Relaxed structures: K2SrCr2O8

One point defect at a time was put into K2SrCr2O8: K vacancy; Sr-on-K antisite; Cr vacancy. The perfect cell has 26 atoms. Its lattice was held, and the atoms relaxed.

A neutral K vacancy in K2SrCr2O8 (R-3m), 26-atom cell, spin-polarized, relaxed in r2SCAN:
25
Lattice="-5.6411 0 0 -2.8205 -4.8853 0 0 3.2569 14.0357" pbc="T T T"
O -5.641 -3.257 0.195
Cr -2.821 -1.628 1.36
O -2.821 -3.178 1.9
O -4.163 -0.853 1.9
O -1.478 -0.853 1.9
K -5.641 -3.257 2.933
O -7.117 -2.405 5.097
O -4.165 -2.405 5.097
O -2.821 -0.076 5.097
Cr -2.821 -1.628 5.636
O -5.641 0 6.828
Sr -2.821 1.628 7.058
O -2.821 -1.628 7.256
Cr -5.641 0 8.445
O -5.641 -1.558 8.983
O -4.292 0.779 8.983
O -1.349 0.779 8.983
K -2.821 -1.628 9.877
K -2.821 1.628 11.177
O -6.986 -0.777 12.065
O -4.296 -0.777 12.065
O -5.641 1.554 12.065
Cr -5.641 0 12.605
O -2.821 1.628 13.768
Sr -2.821 -1.628 14.025

A neutral K vacancy in K2SrCr2O8 (R-3m), 26-atom cell, spin-polarized, relaxed in PBEsol (doubtful):
25
Lattice="-5.6247 0 0 -2.8124 -4.8712 0 0 3.2474 13.976" pbc="T T T"
O -5.625 -3.247 0.21
Cr -2.812 -1.624 1.331
O -2.812 -3.178 1.87
O -4.158 -0.847 1.87
O -1.467 -0.847 1.87
K -5.625 -3.247 2.945
O -7.09 -2.402 5.095
O -4.16 -2.402 5.095
O -2.812 -0.068 5.095
Cr -2.812 -1.624 5.628
O -5.625 0 6.788
Sr -2.812 1.624 7.015
O -2.812 -1.624 7.255
Cr -5.625 0 8.405
O -5.625 -1.562 8.945
O -4.272 0.781 8.945
O -1.352 0.781 8.945
K -2.812 -1.624 9.833
K -2.812 1.624 11.121
O -6.973 -0.779 12.017
O -4.276 -0.779 12.017
O -5.625 1.557 12.017
Cr -5.625 0 12.559
O -2.812 1.624 13.678
Sr -2.812 -1.624 13.962

A neutral Sr-on-K antisite in K2SrCr2O8 (R-3m), 26-atom cell, spin-polarized, relaxed in r2SCAN (doubtful: the cell's symmetry or starting geometry may have kept it from a lower structure):
26
Lattice="-5.6411 0 0 -2.8205 -4.8853 0 0 3.2569 14.0357" pbc="T T T"
Sr -5.641 0 0.072
O -5.641 -3.257 0.22
Cr -2.821 -1.628 1.59
O -2.821 -3.211 2.136
O -4.191 -0.837 2.136
O -1.45 -0.837 2.136
K -5.641 -3.257 2.777
Sr -5.641 0 4.172
O -7.095 -2.418 4.959
O -4.187 -2.418 4.959
O -2.821 -0.05 4.959
Cr -2.821 -1.628 5.522
O -5.641 0 6.694
Sr -5.641 -3.257 6.943
O -2.821 -1.628 7.16
Cr -5.641 0 8.351
O -5.641 -1.547 8.898
O -4.301 0.774 8.898
O -1.34 0.774 8.898
K -2.821 -1.628 9.803
K -2.821 1.628 11.26
O -6.99 -0.779 12.097
O -4.292 -0.779 12.097
O -5.641 1.558 12.097
Cr -5.641 0 12.627
O -2.821 1.628 13.987

A neutral Sr-on-K antisite in K2SrCr2O8 (R-3m), 26-atom cell, spin-polarized, relaxed in PBEsol (doubtful: the cell's symmetry or starting geometry may have kept it from a lower structure):
26
Lattice="-5.6247 0 0 -2.8124 -4.8712 0 0 3.2474 13.976" pbc="T T T"
Sr -5.625 0 0.067
O -5.625 -3.247 0.246
Cr -2.812 -1.624 1.59
O -2.812 -3.208 2.135
O -4.185 -0.831 2.135
O -1.44 -0.831 2.135
K -5.625 -3.247 2.767
Sr -5.625 0 4.153
O -7.07 -2.413 4.935
O -4.18 -2.413 4.935
O -2.812 -0.045 4.935
Cr -2.812 -1.624 5.495
O -5.625 0 6.631
Sr -5.625 -3.247 6.919
O -2.812 -1.624 7.13
Cr -5.625 0 8.293
O -5.625 -1.553 8.842
O -4.28 0.776 8.842
O -1.345 0.776 8.842
K -2.812 -1.624 9.751
K -2.812 1.624 11.223
O -6.978 -0.782 12.06
O -4.271 -0.782 12.06
O -5.625 1.563 12.06
Cr -5.625 0 12.59
O -2.812 1.624 13.928

A neutral Cr vacancy in K2SrCr2O8 (R-3m), 26-atom cell, spin-polarized, relaxed in r2SCAN (doubtful: the cell's symmetry or starting geometry may have kept it from a lower structure):
25
Lattice="-5.6411 0 0 -2.8205 -4.8853 0 0 3.2569 14.0357" pbc="T T T"
Sr -5.641 0 0.026
O -2.821 -1.628 0.117
O -5.641 -3.257 0.205
O -2.821 -2.854 1.803
O -3.882 -1.016 1.803
O -1.759 -1.016 1.803
K -5.641 -3.257 2.77
K -5.641 0 4.194
O -7.112 -2.407 5.046
O -4.17 -2.407 5.046
O -2.821 -0.07 5.046
Cr -2.821 -1.628 5.574
O -5.641 0 6.825
Sr -2.821 1.628 7.021
O -2.821 -1.628 7.203
Cr -5.641 0 8.456
O -5.641 -1.554 8.992
O -4.295 0.777 8.992
O -1.346 0.777 8.992
K -2.821 -1.628 9.858
K -2.821 1.628 11.291
O -6.994 -0.781 12.101
O -4.288 -0.781 12.101
O -5.641 1.562 12.101
Cr -5.641 0 12.629

A neutral Cr vacancy in K2SrCr2O8 (R-3m), 26-atom cell, spin-polarized, relaxed in PBEsol (doubtful: the cell's symmetry or starting geometry may have kept it from a lower structure):
25
Lattice="-5.6247 0 0 -2.8124 -4.8712 0 0 3.2474 13.976" pbc="T T T"
Sr -5.625 0 0.02
O -2.812 -1.624 0.087
O -5.625 -3.247 0.223
O -2.812 -2.838 1.765
O -3.864 -1.017 1.765
O -1.761 -1.017 1.765
K -5.625 -3.247 2.758
K -5.625 0 4.194
O -7.085 -2.405 5.034
O -4.165 -2.405 5.034
O -2.812 -0.062 5.034
Cr -2.812 -1.624 5.564
O -5.625 0 6.782
Sr -2.812 1.624 6.998
O -2.812 -1.624 7.194
Cr -5.625 0 8.414
O -5.625 -1.558 8.95
O -4.275 0.779 8.95
O -1.349 0.779 8.95
K -2.812 -1.624 9.818
K -2.812 1.624 11.261
O -6.981 -0.783 12.056
O -4.269 -0.783 12.056
O -5.625 1.566 12.056
Cr -5.625 0 12.584
